Crystal record: Rb2PoI6 (I4/m)

Rb2PoI6 was derived from Rb2PoBr6 (I4/m; itself a constructed crystal) by replacing Br by I.

The geometry is from HSE06 (our DFT code, 600 eV cutoff) under symmetry constraints. Values from r2SCAN (our DFT code) and the hybrid r2SCAN0+SOC (our DFT code) follow a separate relaxation.

Computing times, on virtual CPUs of a shared AMD EPYC server
Method | k-points | One run
HSE06 (our DFT code) | 4×4×4 | 72 s on 8 CPUs
r2SCAN (our DFT code) | 4×4×4 | 77 s on 1 CPU
LAK (VASP) | 4×4×4 | not given
r2SCAN0+SOC (our DFT code) | 2×2×2 | 2.8 min on 6 CPUs
One run is the wall time to compute the 9-atom cell from scratch, at fixed geometry with those k-points, plus any analysis of its bands, orbitals and charges, which differs between methods. Semilocal runs correct the energies, forces and stresses of r2SCAN0+SOC (our DFT code) for a coarse k-mesh, and a single run's time leaves them out.

The formation energy's elemental references include the I2 molecule. Spin-orbit coupling splits the 6p bands of Po by 2 eV or more, so the gaps, masses and densities of states of a method without it are rough. r2SCAN0 is a global hybrid on r2SCAN. r2SCAN0 typically makes a semiconductor's gap 0.7 eV too wide.

The crystal is tetragonal (I4/m). Its primitive cell in extended XYZ format, in Å:
9
Lattice="-4.1394 4.1394 6.2103 4.1394 -4.1394 6.2103 4.1394 4.1394 -6.2103" pbc="T T T"
I 0 0 2.999
I 0 0 9.422
I 1.623 2.518 0
I 2.516 1.622 6.21
I 5.761 1.623 0
I -1.622 2.516 6.21
Rb 0 4.139 3.105
Rb 4.139 0 3.105
Po 0 0 0

Rb has 8 I at 3.86 to 4.14 Å; Po has 6 I at 3.00 Å.

At 0 K, HSE06 finds no imaginary vibration at the zone centre.

Property | HSE06 | r2SCAN | r2SCAN0+SOC
Band gap (eV) | 2.69 | 2.17 | 2.40
Formation energy (eV/atom) | −0.993 | −1.118 | n/a
Volume per atom (Å³) | 47.29 | 46.12 | 45.83
Harmonic-mean electron mass (m_e) | n/a | 0.530 | n/a
Highest TO phonon at Γ (cm⁻¹) | 137 | 136 | n/a

In HSE06 the gap is indirect. Local-orbital LDA in the program CP2K disagrees on the volume per atom, giving 40.88 Å³. The machine-learned potential PET-MAD-S 1.6 has no result, as it shrinks the cell's volume by over 3%, and such a cell with this element isn't given.